Relaxed structures from a DFT study of cyclo[CH2CH2CH2CH2CH2] adsorbed on Ir(211)

They can include metastable forms and reference structures, such as a clean host or a free molecule. Learned potentials proposed many of the starting structures, and made any amorphous part.

A slab (C5H10Ir72), relaxed in rev-vdW-DF2 with the first 36 atoms held:
87
Lattice="10.5678 0 0 -2.1136 10.3543 0 0 0 27.5" pbc="T T F"
Ir 9.511 0.863 6
Ir 7.397 2.589 6
Ir 5.284 4.314 6
Ir 3.17 6.04 6
Ir 1.057 7.766 6
Ir -1.057 9.492 6
Ir 3.523 0 6.788
Ir 1.409 1.726 6.788
Ir -0.705 3.451 6.788
Ir 7.75 5.177 6.788
Ir 5.636 6.903 6.788
Ir 3.523 8.629 6.788
Ir 5.988 0.863 7.575
Ir 3.875 2.589 7.575
Ir 1.761 4.314 7.575
Ir -0.352 6.04 7.575
Ir 8.102 7.766 7.575
Ir 5.988 9.492 7.575
Ir 0 0 8.363
Ir 8.454 1.726 8.363
Ir 6.341 3.451 8.363
Ir 4.227 5.177 8.363
Ir 2.114 6.903 8.363
Ir 0 8.629 8.363
Ir 2.466 0.863 9.151
Ir 0.352 2.589 9.151
Ir 8.806 4.314 9.151
Ir 6.693 6.04 9.151
Ir 4.579 7.766 9.151
Ir 2.466 9.492 9.151
Ir 7.045 0 9.938
Ir 4.932 1.726 9.938
Ir 2.818 3.451 9.938
Ir 0.705 5.177 9.938
Ir -1.409 6.903 9.938
Ir 7.045 8.629 9.938
Ir 9.496 0.845 10.719
Ir 7.383 2.569 10.719
Ir 5.268 4.295 10.72
Ir 3.155 6.021 10.719
Ir 1.042 7.747 10.719
Ir -1.071 9.474 10.719
Ir 1.387 1.699 11.454
Ir 9.842 3.426 11.452
Ir 7.728 5.151 11.453
Ir 5.615 6.876 11.453
Ir 3.502 8.602 11.452
Ir 1.388 10.327 11.454
Ir 5.985 0.875 12.264
Ir 3.877 2.591 12.27
Ir 1.774 4.313 12.264
Ir -0.346 6.046 12.252
Ir 8.107 7.772 12.252
Ir 5.993 9.498 12.252
Ir 6.342 3.456 13.146
Ir 4.232 5.18 13.145
Ir 8.452 1.725 13.151
Ir 2.113 6.9 13.152
Ir -0.001 8.627 13.151
Ir 8.453 10.352 13.152
Ir 2.451 0.845 13.773
Ir 0.332 2.574 13.774
Ir 8.792 4.3 13.775
Ir 6.684 6.029 13.776
Ir 4.569 7.749 13.774
Ir 2.456 9.468 13.773
Ir 4.891 1.646 14.508
Ir 2.751 3.397 14.508
Ir 0.63 5.11 14.496
Ir 9.099 6.828 14.499
Ir 6.984 8.555 14.499
Ir 4.881 10.269 14.496
H 4.774 1.588 16.521
H 2.795 3.408 16.514
H 3.018 0.024 16.851
H 1.244 1.62 17.005
C 4.46 1.49 17.617
C 2.721 3.125 17.622
C 3.142 0.704 17.708
C 2.015 1.773 17.774
H 4.862 3.658 17.795
H 5.32 1.003 18.095
C 4.143 2.895 18.126
H 2.193 3.975 18.075
H 3.14 0.077 18.613
H 1.507 1.739 18.75
H 4.14 2.893 19.232

A slab (C5H10Ir72), relaxed in rev-vdW-DF2 with the first 36 atoms held:
87
Lattice="10.5678 0 0 -2.1136 10.3543 0 0 0 27.5" pbc="T T F"
Ir 9.511 0.863 6
Ir 7.397 2.589 6
Ir 5.284 4.314 6
Ir 3.17 6.04 6
Ir 1.057 7.766 6
Ir -1.057 9.492 6
Ir 3.523 0 6.788
Ir 1.409 1.726 6.788
Ir -0.705 3.451 6.788
Ir 7.75 5.177 6.788
Ir 5.636 6.903 6.788
Ir 3.523 8.629 6.788
Ir 5.988 0.863 7.575
Ir 3.875 2.589 7.575
Ir 1.761 4.314 7.575
Ir -0.352 6.04 7.575
Ir 8.102 7.766 7.575
Ir 5.988 9.492 7.575
Ir 0 0 8.363
Ir 8.454 1.726 8.363
Ir 6.341 3.451 8.363
Ir 4.227 5.177 8.363
Ir 2.114 6.903 8.363
Ir 0 8.629 8.363
Ir 2.466 0.863 9.151
Ir 0.352 2.589 9.151
Ir 8.806 4.314 9.151
Ir 6.693 6.04 9.151
Ir 4.579 7.766 9.151
Ir 2.466 9.492 9.151
Ir 7.045 0 9.938
Ir 4.932 1.726 9.938
Ir 2.818 3.451 9.938
Ir 0.705 5.177 9.938
Ir -1.409 6.903 9.938
Ir 7.045 8.629 9.938
Ir 9.495 0.844 10.718
Ir 7.381 2.571 10.718
Ir 5.269 4.296 10.719
Ir 3.156 6.022 10.72
Ir 1.042 7.747 10.719
Ir -1.07 9.471 10.716
Ir 1.387 1.699 11.454
Ir 9.842 3.425 11.454
Ir 7.728 5.152 11.454
Ir 5.614 6.877 11.455
Ir 3.502 8.602 11.456
Ir 1.389 10.328 11.454
Ir 5.999 0.863 12.261
Ir 3.882 2.595 12.253
Ir 1.766 4.321 12.252
Ir -0.347 6.047 12.253
Ir 8.101 7.775 12.259
Ir 5.989 9.496 12.266
Ir 0.002 0.001 13.132
Ir 8.457 1.728 13.143
Ir 6.341 3.452 13.154
Ir 4.226 5.177 13.153
Ir 2.115 6.901 13.151
Ir 0 8.627 13.153
Ir 2.452 0.849 13.775
Ir 0.343 2.576 13.778
Ir 8.797 4.297 13.777
Ir 6.682 6.024 13.775
Ir 4.569 7.749 13.778
Ir 2.448 9.477 13.774
Ir 4.858 1.657 14.495
Ir 2.759 3.376 14.498
Ir 0.643 5.103 14.499
Ir 9.105 6.819 14.497
Ir 7.011 8.557 14.511
Ir 4.869 10.301 14.509
H -0.098 1.204 16.261
H 7.504 9.372 16.312
H 7.236 0.266 16.473
H 8.412 2.364 16.591
C 10.01 0.965 17.235
C 8.639 1.671 17.415
C 7.615 9.813 17.365
C 7.608 0.542 17.523
H 8.429 9.23 17.818
H 5.764 8.736 17.919
H 0.16 1.287 18.005
H 6.691 0.802 18.07
C 6.267 9.701 18.072
H 8.627 2.263 18.345
H 6.411 9.838 19.16

A slab (C5H10Ir72), relaxed in rev-vdW-DF2 with the first 36 atoms held:
87
Lattice="10.5678 0 0 -2.1136 10.3543 0 0 0 27.5" pbc="T T F"
Ir 9.511 0.863 6
Ir 7.397 2.589 6
Ir 5.284 4.314 6
Ir 3.17 6.04 6
Ir 1.057 7.766 6
Ir -1.057 9.492 6
Ir 3.523 0 6.788
Ir 1.409 1.726 6.788
Ir -0.705 3.451 6.788
Ir 7.75 5.177 6.788
Ir 5.636 6.903 6.788
Ir 3.523 8.629 6.788
Ir 5.988 0.863 7.575
Ir 3.875 2.589 7.575
Ir 1.761 4.314 7.575
Ir -0.352 6.04 7.575
Ir 8.102 7.766 7.575
Ir 5.988 9.492 7.575
Ir 0 0 8.363
Ir 8.454 1.726 8.363
Ir 6.341 3.451 8.363
Ir 4.227 5.177 8.363
Ir 2.114 6.903 8.363
Ir 0 8.629 8.363
Ir 2.466 0.863 9.151
Ir 0.352 2.589 9.151
Ir 8.806 4.314 9.151
Ir 6.693 6.04 9.151
Ir 4.579 7.766 9.151
Ir 2.466 9.492 9.151
Ir 7.045 0 9.938
Ir 4.932 1.726 9.938
Ir 2.818 3.451 9.938
Ir 0.705 5.177 9.938
Ir -1.409 6.903 9.938
Ir 7.045 8.629 9.938
Ir 9.494 0.845 10.717
Ir 7.383 2.571 10.719
Ir 5.269 4.296 10.72
Ir 3.156 6.022 10.719
Ir 1.043 7.746 10.718
Ir -1.072 9.472 10.718
Ir 1.387 1.699 11.454
Ir 9.841 3.426 11.454
Ir 7.728 5.151 11.456
Ir 5.615 6.876 11.455
Ir 3.502 8.602 11.454
Ir 1.388 10.328 11.454
Ir 5.995 0.87 12.253
Ir 3.88 2.595 12.252
Ir 1.766 4.322 12.253
Ir -0.354 6.05 12.26
Ir 8.105 7.768 12.267
Ir 5.998 9.492 12.259
Ir 0.001 0.002 13.136
Ir 0.001 8.631 13.142
Ir 8.453 1.726 13.153
Ir 6.339 3.452 13.152
Ir 4.227 5.176 13.152
Ir 2.114 6.903 13.153
Ir 2.456 0.852 13.777
Ir 0.342 2.572 13.775
Ir 8.796 4.295 13.774
Ir 6.679 6.026 13.778
Ir 4.565 7.751 13.775
Ir 2.45 9.479 13.776
Ir 4.871 1.651 14.499
Ir 2.757 3.378 14.498
Ir 0.652 5.091 14.495
Ir 9.12 6.831 14.509
Ir 6.982 8.58 14.511
Ir 4.859 10.285 14.496
H 0.917 0.327 16.395
H -1.126 7.247 16.445
H 7.566 9.161 16.357
H 0.492 8.999 16.539
C -1.273 10.092 17.322
C -0.188 8.983 17.404
C 7.945 9.366 17.42
C -0.958 7.659 17.503
H 7.473 7.262 17.916
H 7.14 9.949 17.888
H -0.426 6.851 18.023
C 8.247 8.024 18.082
H 0.943 0.45 18.156
H 0.435 9.112 18.303
H 8.347 8.171 19.173

A slab (C5H10Ir72), relaxed in rev-vdW-DF2 with the first 36 atoms held:
87
Lattice="10.5678 0 0 -2.1136 10.3543 0 0 0 27.5" pbc="T T F"
Ir 9.511 0.863 6
Ir 7.397 2.589 6
Ir 5.284 4.314 6
Ir 3.17 6.04 6
Ir 1.057 7.766 6
Ir -1.057 9.492 6
Ir 3.523 0 6.788
Ir 1.409 1.726 6.788
Ir -0.705 3.451 6.788
Ir 7.75 5.177 6.788
Ir 5.636 6.903 6.788
Ir 3.523 8.629 6.788
Ir 5.988 0.863 7.575
Ir 3.875 2.589 7.575
Ir 1.761 4.314 7.575
Ir -0.352 6.04 7.575
Ir 8.102 7.766 7.575
Ir 5.988 9.492 7.575
Ir 0 0 8.363
Ir 8.454 1.726 8.363
Ir 6.341 3.451 8.363
Ir 4.227 5.177 8.363
Ir 2.114 6.903 8.363
Ir 0 8.629 8.363
Ir 2.466 0.863 9.151
Ir 0.352 2.589 9.151
Ir 8.806 4.314 9.151
Ir 6.693 6.04 9.151
Ir 4.579 7.766 9.151
Ir 2.466 9.492 9.151
Ir 7.045 0 9.938
Ir 4.932 1.726 9.938
Ir 2.818 3.451 9.938
Ir 0.705 5.177 9.938
Ir -1.409 6.903 9.938
Ir 7.045 8.629 9.938
Ir 9.496 0.845 10.719
Ir 7.384 2.569 10.716
Ir 5.268 4.295 10.718
Ir 3.154 6.023 10.716
Ir 1.042 7.748 10.719
Ir -1.072 9.473 10.72
Ir 1.387 1.699 11.455
Ir 9.843 3.425 11.453
Ir 7.728 5.151 11.455
Ir 5.614 6.876 11.455
Ir 3.5 8.603 11.453
Ir 1.387 10.328 11.455
Ir 5.989 0.872 12.259
Ir 3.877 2.591 12.266
Ir 1.77 4.317 12.259
Ir -0.345 6.045 12.253
Ir 8.107 7.772 12.253
Ir 5.992 9.499 12.253
Ir 6.343 3.452 13.135
Ir 4.227 5.18 13.135
Ir 8.455 1.725 13.153
Ir 2.113 6.903 13.153
Ir -0.001 8.628 13.151
Ir -2.114 10.353 13.151
Ir 2.452 0.846 13.777
Ir 0.336 2.575 13.775
Ir 8.794 4.301 13.777
Ir 6.683 6.028 13.78
Ir 4.569 7.751 13.777
Ir 2.455 9.473 13.775
Ir 4.892 1.654 14.506
Ir 2.756 3.398 14.506
Ir 0.636 5.108 14.499
Ir 9.101 6.829 14.498
Ir 6.984 8.557 14.498
Ir 4.877 10.274 14.499
H 5.898 5.108 16.044
H 5.114 2.289 16.436
H 3.31 3.731 16.436
H 7.17 3.288 17.087
H 3.842 5.956 17.077
C 5.868 5.074 17.154
C 5.043 2.816 17.448
C 3.843 3.778 17.448
H 6.517 5.884 17.517
C 6.299 3.684 17.631
C 4.416 5.194 17.626
H 4.952 1.994 18.171
H 3.061 3.513 18.172
H 6.566 3.72 18.702
H 4.39 5.467 18.695

A slab (C5H10Ir72), relaxed in rev-vdW-DF2 with the first 36 atoms held:
87
Lattice="10.5678 0 0 -2.1136 10.3543 0 0 0 27.5" pbc="T T F"
Ir 9.511 0.863 6
Ir 7.397 2.589 6
Ir 5.284 4.314 6
Ir 3.17 6.04 6
Ir 1.057 7.766 6
Ir -1.057 9.492 6
Ir 3.523 0 6.788
Ir 1.409 1.726 6.788
Ir -0.705 3.451 6.788
Ir 7.75 5.177 6.788
Ir 5.636 6.903 6.788
Ir 3.523 8.629 6.788
Ir 5.988 0.863 7.575
Ir 3.875 2.589 7.575
Ir 1.761 4.314 7.575
Ir -0.352 6.04 7.575
Ir 8.102 7.766 7.575
Ir 5.988 9.492 7.575
Ir 0 0 8.363
Ir 8.454 1.726 8.363
Ir 6.341 3.451 8.363
Ir 4.227 5.177 8.363
Ir 2.114 6.903 8.363
Ir 0 8.629 8.363
Ir 2.466 0.863 9.151
Ir 0.352 2.589 9.151
Ir 8.806 4.314 9.151
Ir 6.693 6.04 9.151
Ir 4.579 7.766 9.151
Ir 2.466 9.492 9.151
Ir 7.045 0 9.938
Ir 4.932 1.726 9.938
Ir 2.818 3.451 9.938
Ir 0.705 5.177 9.938
Ir -1.409 6.903 9.938
Ir 7.045 8.629 9.938
Ir 9.496 0.845 10.719
Ir 7.384 2.569 10.716
Ir 5.268 4.295 10.718
Ir 3.153 6.023 10.716
Ir 1.042 7.747 10.719
Ir -1.072 9.473 10.719
Ir 1.387 1.699 11.456
Ir 9.843 3.425 11.453
Ir 7.728 5.151 11.455
Ir 5.614 6.876 11.455
Ir 3.5 8.603 11.453
Ir 1.387 10.328 11.456
Ir 5.989 0.872 12.259
Ir 3.877 2.591 12.267
Ir 1.77 4.316 12.259
Ir -0.346 6.045 12.253
Ir 8.107 7.772 12.253
Ir 5.992 9.499 12.253
Ir 6.343 3.453 13.136
Ir 4.228 5.18 13.136
Ir 8.454 1.725 13.153
Ir 2.113 6.903 13.153
Ir -0.002 8.628 13.152
Ir -2.114 10.353 13.151
Ir 2.452 0.845 13.777
Ir 0.335 2.575 13.775
Ir 8.794 4.301 13.777
Ir 6.683 6.028 13.779
Ir 4.569 7.751 13.777
Ir 2.455 9.472 13.775
Ir 4.892 1.653 14.506
Ir 2.755 3.398 14.505
Ir 0.636 5.108 14.499
Ir 9.1 6.829 14.498
Ir 6.984 8.556 14.498
Ir 4.877 10.273 14.499
H 5.86 5.025 16.07
H 5.059 2.219 16.453
H 3.258 3.668 16.454
H 7.119 3.199 17.127
H 3.806 5.891 17.099
C 5.826 4.994 17.179
C 4.985 2.743 17.468
C 3.792 3.712 17.466
H 6.48 5.801 17.543
C 4.374 5.124 17.648
C 6.245 3.602 17.662
H 4.885 1.916 18.184
H 3.005 3.452 18.188
H 6.501 3.638 18.735
H 4.348 5.396 18.718
